Relaxed crystal structures

FeN4 (P-1), relaxed in r2SCAN:
{"group": "P-1", "cell": {"a": 2.96, "b": 3.747, "c": 3.765, "alpha": 102.53, "beta": 95.18, "gamma": 111.58}, "sites": [["Fe", "1a", 0, 0, 0], ["N", "2i", 0.3684, 0.4949, 0.3475], ["N", "2i", 0.4408, 0.8654, 0.31]]}

Ca3Cu2FeN4 (Pmmm), relaxed in r2SCAN:
{"group": "Pmmm", "cell": {"a": 11.052, "b": 3.63, "c": 3.533}, "sites": [["Fe", "1a", 0, 0, 0], ["Cu", "2i", 0.3358, 0, 0], ["N", "2i", 0.1745, 0, 0], ["N", "1b", 0.5, 0, 0], ["N", "1e", 0, 0.5, 0], ["Ca", "2l", 0.1562, 0.5, 0.5], ["Ca", "1h", 0.5, 0.5, 0.5]]}

Ca3Cu2FeN4 (P-4m2), relaxed in r2SCAN:
{"group": "P-4m2", "cell": {"a": 3.681, "c": 10.345}, "sites": [["Fe", "1a", 0, 0, 0], ["N", "2g", 0, 0.5, -0.0029], ["Cu", "2e", 0, 0, 0.3369], ["N", "2g", 0, 0.5, 0.3414], ["Ca", "2f", 0.5, 0.5, 0.1622], ["Ca", "1c", 0.5, 0.5, 0.5]]}

Ca3Cu2FeN4 (P-4m2), relaxed in PBEsol:
{"group": "P-4m2", "cell": {"a": 3.635, "c": 10.274}, "sites": [["Fe", "1a", 0, 0, 0], ["N", "2g", 0, 0.5, -0.0018], ["Cu", "2e", 0, 0, 0.3351], ["N", "2g", 0, 0.5, 0.3406], ["Ca", "2f", 0.5, 0.5, 0.1638], ["Ca", "1c", 0.5, 0.5, 0.5]]}

FeN4 (P4/mmm), relaxed in r2SCAN:
{"group": "P4/mmm", "cell": {"a": 4.752, "c": 2.892}, "sites": [["Fe", "1a", 0, 0, 0], ["N", "4l", 0.3812, 0, 0]]}

FeN4 (Fd-3m), relaxed in r2SCAN:
{"group": "Fd-3m", "origin": 1, "cell": {"a": 11.135}, "sites": [["Fe", "8a", 0, 0, 0], ["N", "32e", 0.0954, 0.0954, 0.0954]]}

FeTi3Te6 (P-31m), relaxed in r2SCAN:
{"group": "P-31m", "cell": {"a": 6.731, "c": 6.496}, "sites": [["Fe", "1b", 0, 0, 0.5], ["Ti", "1a", 0, 0, 0], ["Ti", "2c", "1/3", "2/3", 0], ["Te", "6k", 0.3368, 0, 0.2564]]}

FeCuAl3 (P3m1), relaxed in r2SCAN:
{"group": "P3m1", "cell": {"a": 4.089, "c": 4.955}, "sites": [["Al", "1a", 0, 0, 0], ["Fe", "1b", "1/3", "2/3", 0.1266], ["Al", "1b", "1/3", "2/3", 0.6245], ["Cu", "1c", "2/3", "1/3", 0.8323], ["Al", "1c", "2/3", "1/3", 0.329]]}

ScFeCoSi2 (I-4m2), relaxed in r2SCAN:
{"group": "I-4m2", "cell": {"a": 3.813, "c": 9.322}, "sites": [["Sc", "2a", 0, 0, 0], ["Fe", "2c", 0, 0.5, 0.25], ["Co", "2d", 0, 0.5, 0.75], ["Si", "4e", 0, 0, 0.3713]]}
